Relaxed structures from a DFT study of the reaction Si-CH3 + H2O → Si-OH + CH4 of one molecule with one Si-CH3 bond in organosilicate glass (SiCOH) with two methyl groups to three Si (modelled as Si27C18O45H54)

They can include metastable forms, forms that only their symmetry keeps from distorting, and reference structures, such as a clean host or a free molecule. Many lattices were held, and may come from another functional. Learned potentials proposed many of the starting structures, and made any amorphous part.

A cell of the film after the reaction, with the volatile product taken out (17 C, 52 H, 46 O and 27 Si atoms), relaxed in r2SCAN+rVV10:
142
Lattice="12.579 0.0609 0.2249 0.062 11.8359 0.0011 0.2299 -0.0009 12.4264" pbc="T T T"
O 0.977 9.966 0.074
Si 2.384 9.16 0.17
H 3.239 3.899 0.255
O 8.287 11.027 0.32
H 11.715 3.305 0.363
H 7.477 8.024 0.432
C 6.615 8.697 0.498
Si 4.415 11.528 0.526
O 11.836 0.218 0.577
H 9.246 5.793 0.723
O 3.555 10.17 0.653
Si 2.227 1.792 1.04
H 1.648 4.165 0.996
C 2.578 3.59 1.068
H 1.506 7.041 1.077
H 5.857 8.231 1.136
O 3.591 0.931 1.231
H 6.128 5.972 1.204
C 10.954 9.379 1.179
Si 7.114 10.323 1.206
Si 12.317 10.598 1.183
O 5.833 11.33 1.27
H 5.679 4.271 1.413
H 10.849 6.175 1.369
C 2.262 7.774 1.377
H 3.22 7.253 1.472
H 10.144 4.574 1.642
C 9.916 5.643 1.577
H 10.031 9.819 1.556
C 5.575 5.274 1.839
H 4.518 5.546 1.799
H 11.217 8.522 1.808
H 3.057 3.843 2.018
O 1.192 1.464 2.243
H 1.993 8.154 2.369
O 0.262 10.825 2.486
H 9.014 1.697 2.676
O 7.706 10.166 2.71
O 8.616 7.717 3.055
Si 0.459 0.41 3.219
Si 9.139 6.185 3.151
O 7.872 5.206 3.489
Si 6.24 5.285 3.55
C 8.856 1.624 3.758
H 2.978 5.15 3.802
Si 8.294 9.132 3.81
O 11.638 1.105 3.921
H 10.617 9.957 3.912
H 8.451 0.628 3.955
H 8.103 2.369 4.033
H 1.28 5.411 4.251
O 5.673 4.01 4.381
O 10.2 6.075 4.394
O 5.82 6.638 4.368
O 1.407 0.134 4.504
O 10.829 3.536 4.52
Si 10.444 1.949 4.612
C 2.3 5.338 4.639
C 9.805 9.78 4.623
O 7.131 8.86 4.928
H 2.58 6.306 5.069
H 9.62 10.706 5.174
H 5.185 1.177 5.308
O 2.037 2.561 5.291
H 10.148 9.028 5.342
Si 10.467 4.843 5.41
Si 6.49 7.517 5.557
Si 1.661 1.073 5.795
H 6.854 1.532 5.785
Si 5.49 3.527 5.937
Si 2.454 4.018 5.909
C 5.803 1.727 6.024
O 10.4 1.585 6.21
H 0.634 7.761 6.231
H 12.194 9.239 6.188
O 9.162 4.532 6.318
O 7.669 6.678 6.29
O 11.729 5.207 6.362
O 3.986 3.927 6.454
H 7.455 10.895 6.506
O 5.353 7.871 6.636
O 2.854 0.482 6.699
O 0.327 1.07 6.699
O 6.555 4.342 6.865
C 12.458 8.467 6.918
H 5.614 1.321 7.02
Si 7.891 5.247 7.052
H 11.571 7.855 7.107
O 1.435 4.298 7.164
O 4.182 10.118 7.221
Si 11.467 1.641 7.428
H 8.768 10.063 7.352
C 8.052 10.888 7.423
H 8.62 11.823 7.473
Si 12.425 4.554 7.686
O 1.641 10.304 7.837
Si 3.026 11.108 7.765
Si 4.873 8.799 7.857
O 11.667 3.148 8.002
Si 0.521 9.201 8.214
O 10.906 0.646 8.565
O 3.804 7.961 8.72
H 4.263 2.757 8.819
C 8.24 5.497 8.836
O 6.112 9.282 8.784
Si 6.98 10.671 8.89
O 5.923 0.122 9.025
O 12.219 5.486 8.991
H 9.155 6.081 8.978
H 12.731 6.302 9.101
O 1.183 8.053 9.189
O 11.904 10.045 9.218
O 3.389 11.671 9.233
H 8.378 4.536 9.342
H 7.415 6.027 9.323
H 2.567 5.261 9.395
C 4.401 2.402 9.846
Si 2.654 7.678 9.829
Si 11.488 11.508 9.76
Si 4.62 0.579 9.892
H 8.339 1.854 10.057
H 5.259 2.932 10.272
C 2.668 5.897 10.281
O 7.844 10.561 10.259
H 3.504 2.679 10.41
O 12.695 0.399 10.459
H 3.62 5.648 10.763
O 10.293 11.322 10.821
H 1.86 5.643 10.974
C 8.19 1.469 11.072
H 12.413 3.473 11.086
O 2.964 8.626 11.104
Si 8.732 11.531 11.219
H 7.136 1.596 11.339
O 4.842 0.028 11.397
H 10.878 2.717 11.504
H 8.779 2.08 11.765
C 11.924 2.812 11.811
Si 12.771 1.181 11.888
H 6.426 8.814 11.919
O 1.765 1.333 12.054
H 10.992 9.022 12.588

A cell of the film after the gas was taken out (18 C, 54 H, 45 O and 27 Si atoms), relaxed in r2SCAN+rVV10:
144
Lattice="12.579 0.0609 0.2249 0.062 11.8359 0.0011 0.2299 -0.0009 12.4264" pbc="T T T"
O 0.912 9.613 0.186
H 7.352 8.264 0.266
O 8.129 11.268 0.293
O 12.008 0.083 0.375
H 2.87 4.323 0.448
C 6.481 8.92 0.376
Si 2.48 9.235 0.362
Si 4.317 11.804 0.484
H 9.012 5.94 0.697
O 3.297 10.585 0.732
O 3.618 1.345 1.048
Si 2.152 2.044 1.008
H 5.743 8.404 0.997
C 10.781 9.479 1.098
Si 12.296 10.503 1.125
H 5.99 6.15 1.15
Si 6.974 10.512 1.162
H 11.575 2.976 1.261
C 2.304 3.852 1.256
H 1.314 4.318 1.308
H 5.519 4.452 1.339
H 10.639 6.251 1.321
O 5.7 11.526 1.267
H 9.911 10.056 1.415
C 9.695 5.739 1.529
H 2.242 7.05 1.484
H 9.892 4.664 1.551
H 4.359 5.738 1.696
C 2.671 8.026 1.738
C 5.41 5.455 1.766
H 10.887 8.61 1.753
H 3.715 7.877 2.026
O 1.196 1.424 2.153
H 2.82 4.047 2.2
O 0.17 10.83 2.431
H 8.983 1.906 2.498
H 2.143 8.405 2.62
O 7.565 10.268 2.655
O 8.471 7.811 3.041
Si 0.4 0.423 3.128
Si 8.956 6.264 3.127
O 7.666 5.317 3.464
Si 6.034 5.442 3.493
C 8.808 1.735 3.567
H 8.408 0.723 3.67
O 11.591 1.206 3.755
Si 8.159 9.243 3.766
H 10.467 10.098 3.806
H 8.044 2.448 3.894
H 2.816 5.432 3.901
H 1.058 5.395 4.165
O 5.414 4.176 4.299
O 10.034 6.096 4.348
O 5.637 6.801 4.318
O 1.316 0.157 4.436
Si 10.373 1.986 4.487
C 9.686 9.898 4.545
O 10.75 3.577 4.556
C 2.031 5.438 4.663
O 7.004 8.985 4.9
H 4.975 1.301 5.149
H 9.508 10.813 5.115
O 1.919 2.607 5.183
H 2.103 6.397 5.189
H 10.07 9.14 5.238
Si 10.308 4.894 5.399
Si 6.345 7.641 5.516
H 6.656 1.667 5.571
Si 1.558 1.121 5.71
Si 5.275 3.637 5.841
C 5.613 1.838 5.858
Si 2.247 4.062 5.864
O 10.28 1.465 6.038
O 7.52 6.75 6.193
O 8.969 4.568 6.258
O 3.784 4.014 6.408
O 11.513 5.316 6.404
H 7.345 11.066 6.43
O 2.747 0.56 6.641
O 0.216 1.119 6.594
O 5.255 7.989 6.646
H 5.467 1.399 6.847
O 6.357 4.428 6.769
H 12.606 7.948 6.936
H 11.588 9.393 6.889
Si 7.7 5.317 6.96
O 1.208 4.242 7.119
O 4.042 10.199 7.242
H 8.383 0.284 7.339
Si 11.317 1.596 7.279
H 8.733 10.378 7.287
C 7.953 11.144 7.337
C 12.021 8.637 7.554
Si 12.203 4.529 7.672
Si 2.892 11.214 7.743
O 11.396 3.115 7.825
O 1.483 10.446 7.816
Si 4.822 8.933 7.877
H 11.197 8.073 8.002
O 10.807 0.578 8.421
Si 0.459 9.449 8.586
O 6.103 9.471 8.708
H 4.12 2.894 8.794
C 7.999 5.594 8.752
Si 6.906 10.895 8.814
O 5.787 0.297 8.937
H 8.792 6.334 8.903
O 3.857 8.101 8.857
H 7.092 5.978 9.232
O 3.257 11.804 9.205
H 8.289 4.668 9.259
C 12.031 5.431 9.258
H 12.545 6.395 9.265
H 2.448 5.478 9.458
H 10.977 5.589 9.505
O 1.307 8.425 9.523
Si 4.499 0.719 9.843
C 4.261 2.539 9.821
O 12.059 10.411 9.751
Si 11.384 11.873 9.862
H 7.898 2.09 10.047
H 12.471 4.814 10.049
Si 2.752 7.857 10.023
H 5.117 3.072 10.246
O 7.77 10.834 10.19
O 12.394 1.124 10.424
H 3.362 2.807 10.386
C 2.66 6.053 10.365
H 3.623 5.707 10.758
O 10.132 11.769 10.863
C 7.889 1.738 11.085
H 1.889 5.821 11.107
Si 8.552 11.833 11.209
O 4.773 0.125 11.329
O 3.228 8.659 11.357
H 6.867 1.823 11.465
H 8.518 2.411 11.678
H 6.276 9.077 11.81
Si 12.662 1.425 12.003
O 1.671 1.689 11.997
H 11.854 3.766 12.1
H 10.573 2.604 12.474
H 10.825 9.125 12.504
C 11.635 2.825 12.615

A cell of the film with the gas or its products, at a minimum along the reaction's path (18 C, 56 H, 46 O and 27 Si atoms), relaxed in r2SCAN+rVV10:
147
Lattice="12.1381 -0.1756 0.0355 -0.1779 12.2876 0.3125 0.0369 0.3095 12.2571" pbc="T T T"
O 11.948 0.592 0.164
O 1.13 7.18 0.233
H 10.797 5.079 0.375
H 3.883 9.537 0.434
C 4.346 10.532 0.42
Si 0.302 11.597 0.383
H 9.224 3.115 0.583
C 9.737 2.177 0.802
H 5.362 10.444 0.817
O 1.838 11.749 0.787
H 8.983 1.395 0.945
O 7.13 4.391 1.031
O 4.096 0.931 1.087
Si 5.519 1.66 1.24
Si 10.694 9.117 1.197
H 11.99 4.173 1.307
C 11.358 5.064 1.314
O 4.564 6.577 1.252
O 11.654 10.422 1.425
Si 3.322 11.694 1.407
Si 0.223 6.753 1.52
H 8.531 10.227 1.48
O 6.633 0.578 1.718
H 8.393 8.473 1.662
H 10.26 2.306 1.755
O 11.387 7.832 1.892
C 9.019 9.341 1.895
H 10.638 4.966 2.134
O 5.477 2.857 2.351
Si 6.611 4.049 2.555
O 1.197 6.502 2.796
Si 4.982 6.62 2.806
H 9.037 9.449 2.983
O 3.242 11.273 2.971
O 5.873 7.948 3.077
O 5.869 5.333 3.191
O 6.423 10.506 3.155
H 8.48 2.631 3.316
O 2.253 8.859 3.325
H 11.758 -0.083 3.377
Si 6.836 12.056 3.381
H 12.093 2.184 3.599
O 8.436 12.17 3.586
C 7.962 3.524 3.672
O 3.66 6.643 3.729
H 1.305 3.485 3.824
H 8.699 4.326 3.791
Si 2.184 7.298 3.785
H 4.381 2.876 3.901
H 11.157 10.512 3.917
Si 5.914 9.243 4.036
Si 3.007 10.099 4.047
C 0.421 3.034 4.289
O 6.231 0.367 4.351
H 10.894 6.142 4.383
C 11.123 11.498 4.388
H 11.852 3.663 4.548
O 4.437 9.571 4.602
H 7.55 3.297 4.661
O 4.014 3.078 4.777
H 10.753 7.838 4.859
Si 9.417 11.937 4.879
H 3.538 2.278 5.041
C 10.897 6.822 5.241
O 1.639 7.237 5.296
O 6.899 9.001 5.29
O 2.162 10.646 5.3
H 11.75 11.448 5.282
O 1.907 0.903 5.406
O 9.511 1.031 5.428
Si 0.927 2.132 5.815
O 8.83 10.71 5.774
Si 5.815 0.164 5.928
H 10.036 6.573 5.872
Si 0.321 6.862 6.17
H 10.16 3.988 6.281
Si 2.461 11.872 6.338
O 4.051 12.174 6.323
H 5.778 2.538 6.449
Si 7.529 9.995 6.434
O 11.791 1.37 6.686
O 0.51 5.338 6.702
Si 10.182 1.584 6.808
O 1.795 3.056 6.828
H 3.716 5.362 6.752
O 6.425 11.135 6.806
C 6.218 1.651 6.92
H 7.297 1.781 7.023
C 9.769 3.356 7.084
H 8.691 3.525 7.156
O 0.285 7.864 7.447
Si 1.601 4.484 7.567
H 8.821 8.314 7.58
C 3.223 5.332 7.73
H 5.79 1.549 7.923
C 8.01 8.986 7.882
O 9.611 0.664 8.015
H 10.232 3.692 8.019
H 0.762 11.261 7.971
C 1.837 11.461 8.008
H 3.115 6.356 8.101
H 7.169 8.375 8.221
H 3.879 4.788 8.421
H 2.322 10.568 8.414
H 8.372 9.592 8.717
H 2 12.29 8.704
H 9.782 6.743 8.866
O 0.873 4.212 8.996
Si -0.081 7.865 9.023
H 10.958 5.511 9.365
O 11.676 9.23 9.408
H 7.157 4.049 9.528
C 10.665 6.559 9.486
Si 9.433 0.242 9.566
H 6.932 11.767 9.659
O 1.255 7.437 9.849
C 7.656 0.141 10.028
H 7.178 1.125 10.004
O 9.928 11.061 10.08
H 2.142 1.63 10.25
H 3.382 2.897 10.344
H 6.382 7.66 10.253
H 8.115 5.279 10.361
O 10.209 1.327 10.488
C 7.683 4.278 10.462
H 10.372 6.719 10.53
H 8.503 3.562 10.567
Si 1.139 3.849 10.552
Si 11.148 10.152 10.607
C 2.425 2.559 10.758
O 0.202 11.285 11.138
O 11.845 3.233 11.219
Si 1.864 6.803 11.2
O 3.452 7.096 11.175
O 1.602 5.215 11.305
C 6.203 7.814 11.321
H 7.368 12.039 11.36
H 5.973 8.872 11.477
O 5.209 5.159 11.576
H 4.44 11.166 11.632
Si 10.967 1.984 11.762
H 2.589 2.329 11.813
O 10.631 9.206 11.829
Si 6.501 4.205 11.864
Si 4.845 6.721 11.909
H 7.137 7.591 11.852
O 5.996 2.658 12.093

A cell of the film with the gas or its products, at a minimum along the reaction's path (18 C, 56 H, 46 O and 27 Si atoms), relaxed in r2SCAN+rVV10:
147
Lattice="12.1381 -0.1756 0.0355 -0.1779 12.2876 0.3125 0.0369 0.3095 12.2571" pbc="T T T"
Si 0.236 11.719 0.37
H 9.282 3.132 0.592
C 9.817 2.188 0.725
H 9.079 1.383 0.818
H 3.538 9.446 0.946
Si 10.45 9.358 0.915
C 4.038 10.417 0.854
H 11.577 4.568 1.008
O 7.036 4.318 1.141
C 11.071 5.532 1.054
O 5.073 6.906 1.146
H 8.1 10.086 1.067
H 5.07 10.313 1.203
O 11.145 10.813 1.18
O 1.583 11.744 1.232
O 3.947 0.905 1.279
H 8.259 8.333 1.268
Si 5.369 1.651 1.397
Si 0.077 7.094 1.381
C 8.72 9.299 1.505
H 10.356 2.247 1.676
O 11.341 8.255 1.7
O 6.516 0.571 1.817
H 10.28 5.478 1.81
Si 3.104 11.711 1.77
O 5.36 2.833 2.513
H 8.685 9.421 2.591
H 0.466 3.386 2.711
Si 6.464 4.044 2.663
O 0.971 6.807 2.706
Si 5.044 6.764 2.746
O 5.682 5.357 3.202
H 11.068 3.925 3.311
O 3.537 6.855 3.3
H 8.422 2.77 3.438
O 5.943 7.957 3.364
O 6.395 10.544 3.354
O 3.072 11.468 3.389
Si 6.852 12.098 3.462
O 8.467 12.186 3.522
C 11.918 3.303 3.591
O 2.079 9.06 3.56
H 11.679 12.131 3.616
Si 2.085 7.436 3.682
H 11.149 10.446 3.74
C 7.833 3.619 3.801
H 11.569 2.312 3.877
H 8.509 4.473 3.922
Si 5.89 9.294 4.255
C 11.175 11.407 4.261
H 0.311 3.926 4.397
H 10.954 6.004 4.425
Si 2.921 10.185 4.368
O 6.376 0.467 4.48
H 2.394 1.008 4.47
O 4.375 9.571 4.737
O 1.606 1.426 4.835
H 7.448 3.354 4.79
Si 9.504 11.944 4.775
H 10.908 7.722 4.859
O 1.75 7.062 5.208
H 11.79 11.282 5.16
O 9.716 1.063 5.285
C 11.009 6.707 5.261
O 6.828 9.125 5.555
O 8.864 10.78 5.718
O 2.225 10.619 5.757
H 10.155 6.52 5.922
Si 5.936 0.29 6.045
H 10.388 4.008 5.979
Si 0.461 6.717 6.139
Si 1.347 1.536 6.434
O 4.179 12.213 6.396
H 5.66 2.67 6.548
H 3.857 5.322 6.644
Si 7.631 10.146 6.556
O 11.9 1.361 6.746
Si 10.309 1.661 6.677
O 0.691 5.192 6.654
C 9.967 3.46 6.824
H 8.893 3.666 6.871
C 6.218 1.838 6.99
H 7.279 2.097 7.032
O 1.991 2.9 7.02
O 6.603 11.336 7.001
Si 2.892 11.427 7.026
O 2.009 0.267 7.209
O 0.476 7.754 7.393
Si 1.777 4.404 7.582
C 3.403 5.271 7.639
H 8.802 8.327 7.62
H 10.43 3.848 7.738
O 9.558 0.856 7.877
H 5.864 1.708 8.019
H 3.283 6.294 8.012
C 8.262 9.204 7.991
H 4.021 9.511 8.033
H 4.097 4.745 8.306
C 3.369 10.311 8.4
H 7.459 8.858 8.645
H 8.961 9.801 8.582
H 10.012 6.725 8.656
H 2.493 9.855 8.867
O 1.084 4.342 9.046
Si 0.103 7.899 8.961
H 3.912 10.867 9.172
O 11.98 9.307 9.3
Si 9.633 0.376 9.418
C 10.767 6.704 9.448
H 7.048 4.01 9.635
H 11.048 5.658 9.613
H 7.275 11.52 9.683
O 1.422 7.452 9.8
H 6.164 7.455 9.801
O 10.44 11.371 9.789
H 7.324 0.838 10.107
O 10.258 1.584 10.305
H 2.225 1.777 10.304
C 7.774 12.231 10.348
H 10.298 7.092 10.358
H 8.156 5.064 10.522
Si 11.417 10.278 10.451
H 3.461 3.028 10.558
Si 1.233 3.997 10.621
C 7.589 4.128 10.581
H 8.303 3.304 10.661
C 2.475 2.674 10.883
C 6.235 7.748 10.854
H 6.06 8.828 10.919
O 11.87 3.472 11.185
Si 1.935 6.931 11.236
H 7.259 7.553 11.192
O 0.481 11.219 11.219
O 3.511 7.24 11.323
H 7.827 11.79 11.35
O 1.681 5.349 11.412
Si 11.031 2.153 11.617
O 10.579 9.4 11.55
O 5.184 5.208 11.654
Si 4.986 6.824 11.836
H 2.558 2.393 11.935
Si 6.394 4.156 11.977
H 4.094 10.978 12.044
O 12.155 1.081 12.085
O 5.78 2.653 12.227
H 10.624 5.998 12.34
O 1.136 7.718 12.404

A cell of the film after the reaction, with the volatile product taken out (17 C, 52 H, 46 O and 27 Si atoms), relaxed in r2SCAN+rVV10:
142
Lattice="12.1381 -0.1756 0.0355 -0.1779 12.2876 0.3125 0.0369 0.3095 12.2571" pbc="T T T"
O 12.057 0.604 0.081
Si 0.407 11.607 0.298
H 10.886 4.955 0.353
H 9.303 3.078 0.672
C 4.425 10.516 0.664
H 3.989 9.514 0.765
O 1.92 11.745 0.783
C 9.856 2.157 0.866
H 9.132 1.354 1.043
Si 10.639 9.228 0.972
O 4.13 0.979 1.12
O 7.138 4.459 1.135
H 5.446 10.489 1.053
O 4.742 6.795 1.207
Si 5.535 1.736 1.322
C 11.399 5.054 1.314
H 8.247 8.847 1.326
O 11.716 10.416 1.29
H -0.049 4.387 1.371
Si 0.141 6.828 1.422
H 8.631 10.577 1.362
Si 3.355 11.748 1.514
O 11.189 7.846 1.607
C 8.982 9.585 1.664
O 6.661 0.672 1.817
H 10.42 2.297 1.793
H 10.646 4.97 2.104
O 5.444 2.929 2.426
Si 6.551 4.132 2.64
O 1.077 6.775 2.745
Si 4.992 6.768 2.795
H 8.991 9.56 2.757
O 3.163 11.462 3.106
O 5.778 5.429 3.227
O 5.892 8.054 3.201
O 8.691 -0.022 3.323
O 6.472 10.616 3.279
H 8.466 2.794 3.415
O 2.188 9.06 3.425
Si 6.91 12.166 3.472
O 3.585 6.808 3.58
Si 2.12 7.469 3.747
H 11.635 12.127 3.667
C 7.896 3.651 3.785
H 11.087 10.453 3.837
H 8.59 4.487 3.93
Si 5.918 9.361 4.141
Si 2.979 10.262 4.169
H 1.944 1.699 4.298
H 10.929 5.919 4.342
C 11.162 11.417 4.348
O 6.353 0.498 4.462
H 10.816 7.644 4.722
O 4.424 9.702 4.655
O 1.124 1.709 4.804
H 7.489 3.38 4.764
Si 9.518 11.987 4.904
C 10.932 6.646 5.16
H 11.83 11.286 5.204
O 1.636 7.268 5.267
O 9.739 1.092 5.432
O 6.863 9.127 5.428
O 2.203 10.763 5.488
H 10.059 6.453 5.793
O 8.847 10.823 5.828
Si 5.89 0.299 6.019
H 10.273 4.052 6.021
Si 0.35 6.722 6.104
O 4.119 12.316 6.342
Si 1.186 1.666 6.429
O 0.678 5.185 6.525
Si 7.564 10.122 6.528
H 5.707 2.67 6.576
Si 10.219 1.754 6.835
H 3.81 5.405 6.771
Si 2.793 11.506 6.828
C 9.831 3.548 6.884
H 8.756 3.749 6.889
O 6.486 11.28 6.94
O 1.875 0.314 6.99
O 11.815 1.525 7.019
C 6.227 1.808 7.008
O 2.02 2.937 6.989
H 7.294 2.026 7.074
O 0.223 7.652 7.425
Si 1.702 4.431 7.545
H 8.792 8.349 7.595
C 3.287 5.351 7.733
H 10.271 3.988 7.786
H 3.835 9.536 7.832
O 9.439 0.983 8.035
H 5.851 1.671 8.029
C 8.084 9.103 7.955
H 3.111 6.373 8.082
C 3.156 10.322 8.179
H 7.229 8.585 8.396
H 3.949 4.856 8.453
H 2.239 9.853 8.545
H 8.583 9.689 8.73
O 0.886 4.292 8.947
Si -0.034 7.824 9.009
H 3.63 10.834 9.024
H 9.756 6.885 9.075
O 11.885 9.244 9.298
Si 9.495 0.289 9.494
H 7.257 4.219 9.623
H 10.87 5.592 9.566
C 10.664 6.665 9.645
H 7.069 11.601 9.582
O 10.243 11.239 9.688
O 1.325 7.365 9.777
H 6.266 7.605 10.031
H 2.112 1.632 10.056
H 3.371 2.876 10.171
H 7.227 0.76 10.299
Si 11.313 10.266 10.397
C 7.616 12.143 10.362
O 10.178 1.314 10.546
Si 1.154 3.852 10.49
C 2.424 2.53 10.603
C 7.771 4.33 10.585
H 8.301 5.288 10.572
H 8.514 3.53 10.658
H 10.457 6.905 10.694
O 0.371 11.322 11.036
C 6.184 7.863 11.092
O 11.857 3.238 11.152
Si 1.888 6.775 11.168
O 3.464 7.102 11.205
H 5.933 8.925 11.166
O 1.649 5.183 11.291
H 7.646 11.514 11.259
H 7.169 7.714 11.549
H 2.622 2.25 11.64
O 5.266 5.224 11.637
O 10.587 9.425 11.593
Si 11.02 1.985 11.757
Si 4.904 6.8 11.874
H 4.5 11.059 11.851
Si 6.549 4.266 11.954
O 6.031 2.723 12.173
O 1.123 7.496 12.399

A cell of the film after the reaction, with the volatile product taken out (17 C, 52 H, 46 O and 27 Si atoms), relaxed in r2SCAN+rVV10:
142
Lattice="12.1381 -0.1756 0.0355 -0.1779 12.2876 0.3125 0.0369 0.3095 12.2571" pbc="T T T"
O 12.011 0.632 0.109
Si 0.343 11.627 0.313
H 10.808 5.011 0.368
H 9.239 3.085 0.711
C 4.374 10.519 0.684
H 3.922 9.522 0.757
O 1.871 11.748 0.761
C 9.8 2.167 0.903
Si 10.593 9.244 1.034
O 4.073 0.98 1.141
H 9.082 1.36 1.083
H 5.381 10.474 1.105
O 7.054 4.484 1.172
C 11.332 5.083 1.325
O 4.585 6.75 1.275
O 11.661 10.448 1.325
Si 5.473 1.744 1.354
H 12.013 4.232 1.392
H 8.218 8.82 1.423
H 8.561 10.558 1.432
Si 0.096 6.842 1.462
Si 3.292 11.75 1.518
O 11.166 7.875 1.677
C 8.94 9.579 1.743
O 6.603 0.683 1.85
H 10.367 2.312 1.827
H 10.585 4.99 2.121
O 5.374 2.936 2.459
Si 6.478 4.14 2.678
O 1.033 6.747 2.783
H 8.961 9.569 2.836
Si 4.896 6.758 2.853
O 3.073 11.457 3.106
O 5.796 8.06 3.211
O 5.708 5.433 3.281
O 6.398 10.619 3.294
O 8.619 -0.031 3.371
H 8.408 2.808 3.422
O 2.118 9.049 3.45
Si 6.839 12.166 3.503
O 3.515 6.802 3.686
H 11.558 12.088 3.722
C 7.829 3.65 3.812
Si 2.044 7.464 3.802
H 11.006 10.418 3.925
H 8.513 4.489 3.978
Si 5.835 9.366 4.155
Si 2.897 10.267 4.18
H 1.812 1.714 4.33
H 10.838 5.93 4.369
C 11.08 11.392 4.416
O 6.272 0.492 4.49
O 4.347 9.723 4.673
O 1.001 1.718 4.849
H 7.423 3.35 4.783
H 10.704 7.647 4.775
Si 9.436 11.975 4.96
C 10.829 6.644 5.198
O 1.524 7.293 5.312
H 11.745 11.275 5.277
O 6.781 9.123 5.44
O 9.66 1.082 5.483
O 2.117 10.777 5.493
H 9.955 6.431 5.822
O 8.755 10.817 5.885
Si 5.801 0.295 6.045
H 10.197 4.042 6.064
Si 0.245 6.725 6.145
O 4.027 12.331 6.361
Si 1.088 1.667 6.473
O 0.589 5.186 6.549
H 5.65 2.668 6.597
Si 7.463 10.11 6.561
H 3.721 5.413 6.772
Si 2.705 11.51 6.84
Si 10.131 1.749 6.887
C 9.741 3.543 6.923
H 8.666 3.742 6.908
O 1.785 0.311 7.014
C 6.146 1.798 7.041
O 1.927 2.938 7.028
O 6.379 11.265 6.966
O 11.725 1.521 7.085
H 7.214 1.998 7.134
O 0.111 7.642 7.474
Si 1.619 4.44 7.57
H 8.679 8.334 7.639
C 3.208 5.357 7.738
H 10.165 3.989 7.83
H 3.784 9.554 7.827
C 7.951 9.075 7.987
O 9.344 0.981 8.085
H 5.741 1.666 8.051
H 3.035 6.38 8.089
C 3.073 10.31 8.176
H 7.085 8.54 8.384
H 3.877 4.864 8.453
H 2.163 9.802 8.507
H 8.414 9.651 8.792
O 0.813 4.322 8.98
H 3.507 10.816 9.045
H 9.675 6.871 9.14
Si 12.01 7.655 9.095
O 11.771 9.25 9.335
Si 9.401 0.302 9.552
H 10.796 5.592 9.647
H 7.181 4.15 9.668
C 10.584 6.665 9.714
H 6.956 11.656 9.671
O 1.246 7.398 9.817
O 10.109 11.226 9.755
H 2.041 1.662 10.083
H 3.302 2.904 10.195
H 6.294 7.664 10.197
H 7.144 0.836 10.358
Si 11.209 10.269 10.442
C 7.515 12.204 10.437
Si 1.086 3.881 10.521
H 8.136 5.357 10.54
O 10.124 1.323 10.581
C 2.356 2.559 10.629
C 7.687 4.362 10.617
H 8.494 3.632 10.731
H 10.374 6.915 10.76
O 0.269 11.342 11.053
O 11.789 3.263 11.183
Si 1.826 6.804 11.198
O 3.405 7.129 11.22
O 1.584 5.211 11.321
C 6.139 7.887 11.257
H 5.886 8.947 11.348
H 7.537 11.593 11.346
H 2.555 2.278 11.666
O 5.184 5.234 11.668
O 10.52 9.423 11.657
Si 10.963 2.003 11.789
H 7.091 7.72 11.774
Si 4.818 6.805 11.939
H 4.488 11.075 11.876
Si 6.473 4.285 11.99
O 5.972 2.737 12.208
O 1.078 7.52 12.443
